Relaxed structures from a DFT study of S substituting for Si at the Σ9 (221)[1-10] symmetric tilt grain boundary in fluorite CoSi2

They can include metastable forms and reference structures, such as a clean host or a free molecule. Learned potentials proposed many of the starting structures, and made any amorphous part.

A periodic cell (Co84SSi167), relaxed in r2SCAN with the first 42 atoms held:
252
Lattice="11.276 0 0 0 11.276 0 0 0 24.9794" pbc="T T T"
Si 0.94 6.16 0.242
Si 4.698 6.16 0.242
Si 8.457 6.16 0.242
Co 2.819 4.987 0.597
Co 6.578 4.987 0.597
Co 10.336 4.987 0.597
Si 0.94 3.656 0.816
Si 4.698 3.656 0.816
Si 8.457 3.656 0.816
Si 2.819 9.243 1.074
Si 6.578 9.243 1.074
Si 10.336 9.243 1.074
Co 0.94 8.095 1.354
Co 4.698 8.095 1.354
Co 8.457 8.095 1.354
Si 2.819 6.859 1.876
Si 6.578 6.859 1.876
Si 10.336 6.859 1.876
Si 0.94 1.265 1.994
Si 4.698 1.265 1.994
Si 8.457 1.265 1.994
Si 0.94 6.903 22.986
Si 4.698 6.903 22.986
Si 8.457 6.903 22.986
Si 2.819 1.221 23.104
Si 6.578 1.221 23.104
Si 10.336 1.221 23.104
Co 0.94 2.457 23.626
Co 4.698 2.457 23.626
Co 8.457 2.457 23.626
Si 2.819 3.605 23.905
Si 6.578 3.605 23.905
Si 10.336 3.605 23.905
Si 0.94 9.294 24.164
Si 4.698 9.294 24.164
Si 8.457 9.294 24.164
Co 2.819 10.625 24.382
Co 6.578 10.625 24.382
Co 10.336 10.625 24.382
Si 0.94 0.522 24.738
Si 4.698 0.522 24.738
Si 8.457 0.522 24.738
Co 2.82 0.002 2.102
Co 6.578 0.003 2.104
Co 10.337 0.002 2.103
Si 6.578 4.385 2.749
Si 0.941 9.983 2.719
Si 4.7 9.982 2.714
Si 8.457 9.982 2.714
Si 2.822 4.389 2.751
Si 10.336 4.389 2.751
Co 0.941 3.141 3.104
Co 4.699 3.138 3.108
Co 8.458 3.139 3.109
Si 2.82 1.875 3.564
Si 6.579 1.874 3.572
Si 10.338 1.875 3.564
Si 0.941 7.508 3.62
Si 4.702 7.497 3.614
Si 8.456 7.497 3.615
Co 2.82 6.273 4.076
Co 6.579 6.261 4.077
Co 10.337 6.273 4.077
Si 2.826 10.661 4.405
Si 6.581 10.661 4.404
Si 10.335 10.661 4.405
Si 0.941 5.009 4.497
Si 4.697 5.002 4.508
Si 8.461 5.003 4.509
Co 0.943 9.425 4.895
Co 4.705 9.409 4.88
Co 8.457 9.409 4.881
Si 0.945 2.532 5.345
Si 4.706 2.528 5.352
Si 8.459 2.528 5.353
Si 6.582 8.145 5.389
Si 2.822 8.16 5.392
Si 10.34 8.16 5.393
Co 2.828 1.261 5.748
Co 10.339 1.262 5.748
Co 6.583 1.262 5.762
Si 0.946 0.015 6.224
Si 4.718 11.273 6.21
Si 8.451 11.274 6.21
Si 6.583 5.62 6.275
Si 2.826 5.653 6.274
Si 10.34 5.653 6.274
Co 0.946 4.391 6.72
Co 4.689 4.369 6.737
Co 8.478 4.37 6.738
Si 2.814 3.108 7.13
Si 6.584 3.115 7.133
Si 10.354 3.108 7.131
Si 0.947 8.809 7.122
Si 4.712 8.759 7.098
Si 8.457 8.76 7.098
Co 2.822 7.531 7.615
Co 6.585 7.494 7.607
Co 10.347 7.531 7.616
Si 2.901 0.605 7.916
Si 10.274 0.606 7.916
Si 6.587 0.634 7.987
Si 0.947 6.287 8.065
Si 4.699 6.253 8.075
Si 8.472 6.253 8.076
Co 4.723 10.636 8.418
Co 8.453 10.636 8.419
Co 0.95 10.72 8.459
Si 4.681 3.739 8.921
Si 8.492 3.739 8.921
Si 0.948 3.866 8.893
Si 2.83 9.431 8.895
Si 6.588 9.399 8.888
Si 10.346 9.431 8.895
Co 2.753 2.445 9.39
Co 10.423 2.444 9.389
Co 6.587 2.499 9.383
S 0.95 1.25 9.673
Si 4.706 1.248 9.737
Si 8.469 1.249 9.737
Si 2.827 6.946 9.779
Si 6.588 6.919 9.777
Si 10.346 6.945 9.78
Co 4.69 5.623 10.368
Co 8.482 5.622 10.37
Co 0.948 5.655 10.37
Si 2.817 4.358 10.488
Si 6.586 4.383 10.483
Si 10.356 4.357 10.488
Si 0.952 10.003 10.648
Si 4.713 10.054 10.628
Si 8.465 10.055 10.628
Co 6.59 8.811 11.149
Co 2.833 8.826 11.166
Co 10.347 8.827 11.166
Si 0.952 7.661 11.442
Si 4.711 7.658 11.421
Si 8.469 7.658 11.422
Co 0.952 0.753 11.744
Si 6.589 1.992 11.691
Si 2.893 2.086 11.778
Si 10.287 2.087 11.778
Co 4.698 0.667 11.892
Co 8.481 0.668 11.892
Si 2.79 10.797 12.237
Si 6.59 10.763 12.245
Si 10.39 10.797 12.237
Si 2.84 5.082 12.735
Si 6.597 5.083 12.734
Si 10.351 5.082 12.735
Co 0.957 6.254 13.088
Co 4.715 6.259 13.083
Co 8.474 6.26 13.083
Si 2.836 7.584 13.312
Si 6.593 7.59 13.31
Si 10.35 7.584 13.312
Si 0.955 2.035 13.538
Si 4.718 2.018 13.599
Si 8.469 2.018 13.6
Co 2.834 3.175 13.896
Co 6.593 3.164 13.867
Co 10.351 3.175 13.897
Si 0.954 4.404 14.392
Si 4.717 4.404 14.383
Si 8.467 4.404 14.384
Si 2.84 9.984 14.448
Si 10.343 9.983 14.447
Si 6.592 9.995 14.473
Co 0.953 11.253 14.496
Co 4.71 11.256 14.606
Co 8.472 11.256 14.605
Si 2.823 1.267 15.208
Si 6.591 1.271 15.221
Si 10.358 1.267 15.208
Si 0.954 6.875 15.238
Si 4.712 6.878 15.234
Si 8.472 6.879 15.234
Co 2.831 8.13 15.593
Co 6.591 8.126 15.596
Co 10.351 8.13 15.593
Si 0.952 9.402 16.038
Si 2.831 3.774 16.134
Si 6.591 3.77 16.122
Si 10.35 3.774 16.134
Si 4.711 9.392 16.064
Si 8.469 9.392 16.064
Co 0.952 5.008 16.584
Co 4.712 5.005 16.576
Co 8.467 5.005 16.576
Si 0.951 0.597 16.878
Si 4.707 0.6 16.906
Si 8.47 0.6 16.906
Si 2.832 6.27 16.996
Si 6.589 6.268 16.999
Si 10.346 6.27 16.996
Co 2.821 1.843 17.374
Co 10.354 1.843 17.374
Co 6.588 1.851 17.383
Si 2.828 8.742 17.839
Si 6.587 8.742 17.843
Si 10.345 8.742 17.839
Si 0.949 3.113 17.887
Si 4.704 3.11 17.881
Si 8.47 3.11 17.881
Co 0.948 10.011 18.233
Co 4.705 10.006 18.254
Co 8.466 10.006 18.254
Si 2.826 11.258 18.716
Si 6.585 11.259 18.716
Si 10.344 11.258 18.716
Si 0.947 5.642 18.77
Si 4.706 5.64 18.766
Si 8.464 5.64 18.766
Co 2.826 6.895 19.219
Co 6.584 6.893 19.221
Co 10.343 6.895 19.219
Si 2.823 2.506 19.59
Si 6.583 2.509 19.595
Si 10.344 2.506 19.59
Si 0.945 8.163 19.619
Si 4.704 8.158 19.627
Si 8.462 8.158 19.627
Co 0.945 3.769 20.098
Co 4.701 3.767 20.095
Co 8.464 3.767 20.095
Si 0.943 10.635 20.468
Si 4.702 10.636 20.477
Si 8.46 10.636 20.477
Si 2.822 5.02 20.57
Si 6.581 5.018 20.568
Si 10.34 5.02 20.57
Co 2.82 0.623 20.907
Co 6.58 0.624 20.908
Co 10.34 0.623 20.907
Si 0.941 1.855 21.366
Si 4.699 1.855 21.366
Si 8.46 1.855 21.366
Si 2.822 7.508 21.406
Si 6.58 7.507 21.407
Si 10.339 7.508 21.406
Co 0.942 8.773 21.867
Co 4.7 8.773 21.871
Co 8.458 8.773 21.871
Si 2.819 10.018 22.233
Si 6.578 10.018 22.234
Si 10.338 10.018 22.233
Si 0.942 4.344 22.264
Si 4.7 4.343 22.262
Si 8.459 4.343 22.262
Co 2.82 5.64 22.873
Co 6.579 5.638 22.873
Co 10.337 5.64 22.874

A periodic cell (Co84SSi167), relaxed in r2SCAN with the first 42 atoms held:
252
Lattice="11.276 0 0 0 11.276 0 0 0 24.9794" pbc="T T T"
Si 0.94 6.16 0.242
Si 4.698 6.16 0.242
Si 8.457 6.16 0.242
Co 2.819 4.987 0.597
Co 6.578 4.987 0.597
Co 10.336 4.987 0.597
Si 0.94 3.656 0.816
Si 4.698 3.656 0.816
Si 8.457 3.656 0.816
Si 2.819 9.243 1.074
Si 6.578 9.243 1.074
Si 10.336 9.243 1.074
Co 0.94 8.095 1.354
Co 4.698 8.095 1.354
Co 8.457 8.095 1.354
Si 2.819 6.859 1.876
Si 6.578 6.859 1.876
Si 10.336 6.859 1.876
Si 0.94 1.265 1.994
Si 4.698 1.265 1.994
Si 8.457 1.265 1.994
Si 0.94 6.903 22.986
Si 4.698 6.903 22.986
Si 8.457 6.903 22.986
Si 2.819 1.221 23.104
Si 6.578 1.221 23.104
Si 10.336 1.221 23.104
Co 0.94 2.457 23.626
Co 4.698 2.457 23.626
Co 8.457 2.457 23.626
Si 2.819 3.605 23.905
Si 6.578 3.605 23.905
Si 10.336 3.605 23.905
Si 0.94 9.294 24.164
Si 4.698 9.294 24.164
Si 8.457 9.294 24.164
Co 2.819 10.625 24.382
Co 6.578 10.625 24.382
Co 10.336 10.625 24.382
Si 0.94 0.522 24.738
Si 4.698 0.522 24.738
Si 8.457 0.522 24.738
Co 2.82 0.004 2.107
Co 6.579 0.005 2.1
Co 10.336 0.005 2.1
Si 2.819 4.384 2.75
Si 6.576 4.385 2.749
Si 10.338 4.385 2.749
Si 0.94 9.986 2.711
Si 4.699 9.986 2.711
Si 8.458 9.986 2.711
Co 0.941 3.135 3.111
Co 4.698 3.135 3.111
Co 8.457 3.137 3.109
Si 2.82 1.873 3.586
Si 6.579 1.874 3.573
Si 10.338 1.874 3.573
Si 0.941 7.501 3.614
Si 4.698 7.501 3.614
Si 8.458 7.501 3.615
Co 2.82 6.267 4.073
Co 6.577 6.269 4.074
Co 10.339 6.268 4.074
Si 2.822 10.673 4.416
Si 6.581 10.669 4.408
Si 10.339 10.669 4.408
Si 0.941 5.002 4.505
Si 4.699 5.002 4.506
Si 8.458 5.007 4.497
Co 0.942 9.42 4.875
Co 4.702 9.42 4.875
Co 8.46 9.421 4.877
Si 0.945 2.53 5.359
Si 4.702 2.53 5.36
Si 8.461 2.532 5.356
Si 2.822 8.163 5.371
Si 6.582 8.162 5.376
Si 10.339 8.162 5.375
Co 2.824 1.268 5.786
Co 6.584 1.265 5.764
Co 10.34 1.265 5.764
Si 0.942 0.008 6.214
Si 4.707 0.008 6.214
Si 8.463 0.007 6.221
Si 2.824 5.633 6.268
Si 6.579 5.641 6.271
Si 10.345 5.64 6.271
Co 0.949 4.375 6.734
Co 4.701 4.375 6.734
Co 8.463 4.387 6.721
Si 6.588 3.121 7.133
Si 10.339 3.121 7.133
Si 0.948 8.772 7.088
Si 4.705 8.773 7.088
Si 8.464 8.783 7.094
Si 2.826 3.115 7.172
Co 2.827 7.515 7.579
Co 6.588 7.526 7.589
Co 10.342 7.525 7.589
Si 2.829 0.644 8.006
Si 6.598 0.644 7.985
Si 10.335 0.644 7.985
Si 0.943 6.273 8.051
Si 4.712 6.273 8.051
Si 8.465 6.274 8.055
Co 0.946 10.648 8.406
Co 4.713 10.649 8.406
Co 8.467 10.657 8.425
Si 0.944 3.778 8.927
Si 4.712 3.778 8.927
Si 8.466 3.788 8.914
Si 2.83 9.423 8.858
Si 6.592 9.425 8.878
Si 10.344 9.425 8.878
Co 6.598 2.516 9.39
Co 10.336 2.517 9.39
Co 2.829 2.516 9.451
Si 0.907 1.247 9.681
Si 4.752 1.248 9.682
Si 2.829 6.953 9.75
Si 8.468 1.261 9.755
Si 6.596 6.966 9.761
Si 10.338 6.965 9.761
Co 0.926 5.683 10.325
Co 4.731 5.684 10.327
Co 8.466 5.684 10.339
Si 2.829 4.507 10.445
Si 6.597 4.416 10.485
Si 10.336 4.416 10.484
Si 0.961 10.078 10.614
Si 4.7 10.079 10.615
Si 8.469 10.073 10.627
Co 2.832 8.819 11.114
Co 6.583 8.852 11.149
Co 10.356 8.851 11.149
Si 0.951 7.682 11.41
Si 4.713 7.682 11.411
Si 8.469 7.691 11.42
S 2.828 1.984 11.694
Si 6.589 2.01 11.695
Si 10.347 2.009 11.695
Co 1.026 0.713 11.868
Co 4.633 0.714 11.869
Co 8.467 0.659 11.91
Si 6.531 10.803 12.243
Si 10.404 10.803 12.242
Si 2.83 10.687 12.285
Si 2.841 5.091 12.718
Si 6.601 5.082 12.734
Si 10.355 5.082 12.734
Co 0.959 6.277 13.072
Co 4.72 6.278 13.072
Co 8.477 6.274 13.071
Si 2.837 7.602 13.287
Si 6.6 7.599 13.296
Si 10.351 7.598 13.296
Si 0.886 1.997 13.644
Si 4.789 1.998 13.643
Si 8.476 2.017 13.6
Co 2.837 3.114 13.793
Co 6.611 3.177 13.892
Co 10.34 3.176 13.891
Si 0.968 4.398 14.345
Si 4.705 4.399 14.345
Si 8.474 4.418 14.377
Si 2.836 9.986 14.506
Si 6.605 9.989 14.462
Si 10.342 9.989 14.462
Co 0.956 11.243 14.589
Co 4.715 11.243 14.589
Co 8.473 11.257 14.635
Si 2.835 1.259 15.203
Si 6.606 1.266 15.232
Si 10.339 1.266 15.232
Si 0.957 6.874 15.226
Si 4.715 6.875 15.227
Si 8.474 6.875 15.229
Co 2.835 8.111 15.599
Co 6.594 8.12 15.59
Co 10.351 8.12 15.589
Si 2.834 3.75 16.068
Si 6.597 3.767 16.129
Si 10.348 3.767 16.128
Si 0.947 9.381 16.064
Si 4.721 9.382 16.064
Si 8.472 9.385 16.069
Co 0.962 4.989 16.544
Co 4.705 4.989 16.544
Co 8.471 5.005 16.576
Si 0.95 0.596 16.905
Si 4.713 0.596 16.905
Si 8.47 0.597 16.927
Si 2.832 6.253 16.991
Si 6.584 6.259 16.99
Si 10.357 6.259 16.989
Co 2.83 1.85 17.362
Co 6.587 1.849 17.392
Co 10.349 1.849 17.392
Si 2.83 8.735 17.842
Si 6.588 8.736 17.84
Si 10.347 8.736 17.84
Si 0.954 3.112 17.878
Si 4.705 3.112 17.878
Si 8.468 3.113 17.886
Co 0.951 10.002 18.251
Co 4.706 10.002 18.251
Co 8.466 9.998 18.259
Si 0.951 5.629 18.745
Si 4.705 5.629 18.745
Si 2.827 11.261 18.711
Si 6.585 11.252 18.719
Si 10.345 11.252 18.719
Si 8.466 5.636 18.765
Co 2.827 6.884 19.213
Co 6.581 6.886 19.214
Co 10.349 6.886 19.214
Si 2.826 2.504 19.582
Si 6.583 2.508 19.599
Si 10.344 2.508 19.599
Si 8.464 8.147 19.626
Si 0.949 8.152 19.624
Si 4.703 8.153 19.624
Co 0.948 3.768 20.093
Co 4.702 3.768 20.093
Co 8.463 3.768 20.099
Si 0.945 10.634 20.475
Si 4.702 10.634 20.474
Si 8.461 10.633 20.48
Si 2.824 5.017 20.567
Si 6.58 5.017 20.568
Si 10.343 5.017 20.568
Co 2.822 0.624 20.905
Co 6.581 0.621 20.91
Co 10.34 0.621 20.91
Si 0.943 1.855 21.365
Si 4.7 1.855 21.365
Si 8.459 1.854 21.367
Si 2.822 7.504 21.401
Si 6.58 7.504 21.402
Si 10.34 7.504 21.402
Co 0.942 8.771 21.869
Co 4.7 8.771 21.869
Co 8.459 8.769 21.869
Si 2.82 10.018 22.232
Si 6.579 10.015 22.234
Si 10.338 10.015 22.234
Si 0.943 4.343 22.261
Si 4.699 4.343 22.261
Si 8.459 4.344 22.264
Co 2.82 5.639 22.874
Co 6.579 5.639 22.874
Co 10.338 5.639 22.874

A periodic cell (Co84SSi167), relaxed in r2SCAN with the first 42 atoms held:
252
Lattice="11.276 0 0 0 11.276 0 0 0 24.9794" pbc="T T T"
Si 0.94 6.16 0.242
Si 4.698 6.16 0.242
Si 8.457 6.16 0.242
Co 2.819 4.987 0.597
Co 6.578 4.987 0.597
Co 10.336 4.987 0.597
Si 0.94 3.656 0.816
Si 4.698 3.656 0.816
Si 8.457 3.656 0.816
Si 2.819 9.243 1.074
Si 6.578 9.243 1.074
Si 10.336 9.243 1.074
Co 0.94 8.095 1.354
Co 4.698 8.095 1.354
Co 8.457 8.095 1.354
Si 2.819 6.859 1.876
Si 6.578 6.859 1.876
Si 10.336 6.859 1.876
Si 0.94 1.265 1.994
Si 4.698 1.265 1.994
Si 8.457 1.265 1.994
Si 0.94 6.903 22.986
Si 4.698 6.903 22.986
Si 8.457 6.903 22.986
Si 2.819 1.221 23.104
Si 6.578 1.221 23.104
Si 10.336 1.221 23.104
Co 0.94 2.457 23.626
Co 4.698 2.457 23.626
Co 8.457 2.457 23.626
Si 2.819 3.605 23.905
Si 6.578 3.605 23.905
Si 10.336 3.605 23.905
Si 0.94 9.294 24.164
Si 4.698 9.294 24.164
Si 8.457 9.294 24.164
Co 2.819 10.625 24.382
Co 6.578 10.625 24.382
Co 10.336 10.625 24.382
Si 0.94 0.522 24.738
Si 4.698 0.522 24.738
Si 8.457 0.522 24.738
Co 2.82 0.001 2.107
Co 6.576 0 2.112
Co 10.34 0 2.112
Si 6.579 4.386 2.748
Si 10.336 4.385 2.748
Si 0.943 9.979 2.725
Si 4.697 9.979 2.725
Si 8.458 9.986 2.714
Si 2.819 4.393 2.753
Co 0.941 3.138 3.104
Co 4.699 3.139 3.104
Co 8.458 3.137 3.111
Si 2.82 1.873 3.568
Si 6.579 1.874 3.573
Si 10.338 1.874 3.572
Si 0.942 7.502 3.616
Si 4.698 7.502 3.616
Si 8.458 7.505 3.614
Co 2.82 6.276 4.091
Co 6.58 6.271 4.071
Co 10.337 6.271 4.071
Si 2.822 10.659 4.412
Si 6.575 10.663 4.417
Si 10.345 10.663 4.417
Si 0.939 5.005 4.488
Si 4.702 5.006 4.488
Si 8.459 5.005 4.498
Co 0.952 9.404 4.902
Co 4.693 9.404 4.902
Co 8.461 9.422 4.88
Si 0.945 2.522 5.346
Si 4.703 2.523 5.346
Si 8.462 2.533 5.359
Si 2.824 8.139 5.435
Si 6.587 8.159 5.38
Si 10.335 8.159 5.38
Co 2.825 1.257 5.753
Co 6.583 1.266 5.763
Co 10.342 1.266 5.763
Si 0.943 0.013 6.216
Si 4.707 0.013 6.216
Si 8.463 0.016 6.213
Si 2.825 5.642 6.285
Si 6.593 5.638 6.261
Si 10.333 5.638 6.261
Co 0.946 4.373 6.702
Co 4.705 4.374 6.703
Co 8.464 4.385 6.731
Si 2.827 3.112 7.123
Si 6.586 3.124 7.133
Si 10.342 3.123 7.133
Si 0.944 8.769 7.118
Si 4.71 8.769 7.118
Si 8.465 8.796 7.099
Co 6.603 7.522 7.595
Co 10.328 7.523 7.596
Co 2.827 7.493 7.699
Si 2.829 0.644 7.974
Si 6.59 0.668 7.996
Si 10.346 0.668 7.996
Si 0.889 6.244 7.996
Si 4.767 6.244 7.997
Si 8.466 6.262 8.076
Co 0.936 10.667 8.413
Co 4.724 10.667 8.412
Co 8.468 10.687 8.413
Si 2.831 9.505 8.836
Si 0.973 3.78 8.9
Si 4.684 3.779 8.9
Si 8.467 3.792 8.934
Si 6.604 9.434 8.87
Si 10.334 9.434 8.87
Co 2.83 2.474 9.374
Co 6.571 2.546 9.393
Co 10.364 2.546 9.394
Si 8.468 1.3 9.737
Si 0.943 1.259 9.755
Si 4.718 1.259 9.754
S 2.83 6.93 9.797
Si 6.586 6.953 9.769
Si 10.35 6.953 9.769
Co 1.01 5.694 10.29
Co 4.649 5.694 10.292
Co 8.467 5.665 10.383
Si 2.83 4.295 10.537
Si 6.543 4.443 10.491
Si 10.393 4.444 10.492
Si 0.95 10.042 10.602
Si 4.716 10.043 10.602
Si 8.47 10.089 10.607
Co 2.834 8.754 11.062
Co 6.618 8.848 11.136
Co 10.325 8.848 11.136
Si 8.471 7.683 11.43
Si 0.883 7.701 11.459
Si 4.784 7.701 11.46
Si 2.832 1.939 11.676
Si 6.568 1.999 11.677
Si 10.372 1.999 11.678
Co 0.958 0.618 11.898
Co 4.707 0.618 11.897
Co 8.47 0.692 11.881
Si 2.833 10.682 12.218
Si 6.616 10.773 12.257
Si 10.325 10.773 12.258
Si 2.836 5.099 12.727
Si 6.622 5.098 12.75
Si 10.327 5.097 12.752
Co 0.957 6.269 13.065
Co 4.714 6.269 13.065
Co 8.473 6.296 13.107
Si 2.834 7.604 13.285
Si 6.595 7.613 13.304
Si 10.349 7.613 13.304
Si 0.949 2.013 13.565
Si 4.72 2.013 13.565
Si 8.473 2.038 13.574
Co 2.834 3.157 13.838
Co 6.591 3.172 13.865
Co 10.354 3.172 13.866
Si 0.959 4.403 14.359
Si 4.708 4.403 14.359
Si 8.471 4.41 14.376
Si 2.833 10.018 14.479
Si 6.591 10.001 14.483
Si 10.351 10.001 14.483
Co 0.944 11.266 14.614
Co 4.721 11.266 14.613
Co 8.47 11.264 14.571
Si 2.832 1.277 15.209
Si 6.592 1.283 15.214
Si 10.348 1.283 15.214
Si 0.953 6.879 15.223
Si 4.713 6.88 15.224
Si 8.471 6.886 15.256
Co 2.832 8.129 15.576
Co 6.588 8.13 15.596
Co 10.352 8.129 15.596
Si 2.832 3.767 16.099
Si 6.59 3.772 16.116
Si 10.351 3.772 16.116
Si 0.955 9.394 16.064
Si 4.706 9.394 16.064
Si 8.469 9.398 16.06
Co 0.955 5.003 16.556
Co 4.707 5.003 16.556
Co 8.469 5.004 16.571
Si 0.95 0.607 16.908
Si 4.71 0.607 16.907
Si 8.468 0.605 16.898
Si 2.83 6.269 16.985
Si 6.585 6.266 16.994
Si 10.352 6.266 16.994
Co 2.829 1.859 17.375
Co 6.591 1.856 17.38
Co 10.343 1.856 17.38
Si 2.828 8.741 17.834
Si 6.586 8.743 17.843
Si 10.347 8.743 17.843
Si 0.949 3.118 17.877
Si 4.708 3.119 17.877
Si 8.466 3.118 17.885
Co 8.465 10.01 18.248
Co 0.95 10.008 18.253
Co 4.705 10.008 18.253
Si 2.826 11.265 18.713
Si 6.584 11.262 18.714
Si 10.345 11.262 18.714
Si 0.949 5.637 18.753
Si 4.705 5.637 18.753
Si 8.465 5.639 18.762
Co 2.826 6.893 19.211
Co 6.583 6.892 19.216
Co 10.345 6.892 19.216
Si 2.825 2.51 19.591
Si 6.583 2.51 19.594
Si 10.342 2.511 19.594
Si 0.947 8.158 19.625
Si 4.703 8.158 19.625
Si 8.463 8.159 19.623
Co 0.944 3.771 20.094
Co 4.703 3.771 20.094
Co 8.462 3.771 20.099
Si 0.944 10.637 20.475
Si 4.701 10.637 20.475
Si 8.461 10.636 20.473
Si 2.823 5.022 20.566
Si 6.581 5.022 20.569
Si 10.341 5.022 20.568
Co 2.822 0.626 20.907
Co 6.58 0.624 20.907
Co 10.339 0.625 20.907
Si 0.942 1.857 21.365
Si 4.7 1.857 21.365
Si 8.459 1.856 21.366
Si 2.822 7.506 21.401
Si 6.58 7.507 21.404
Si 10.339 7.507 21.404
Co 0.942 8.772 21.87
Co 4.7 8.772 21.87
Co 8.459 8.772 21.869
Si 2.82 10.02 22.233
Si 6.579 10.018 22.233
Si 10.338 10.018 22.233
Si 0.942 4.343 22.262
Si 4.7 4.343 22.262
Si 8.459 4.345 22.264
Co 2.82 5.639 22.874
Co 6.578 5.64 22.875
Co 10.338 5.64 22.875
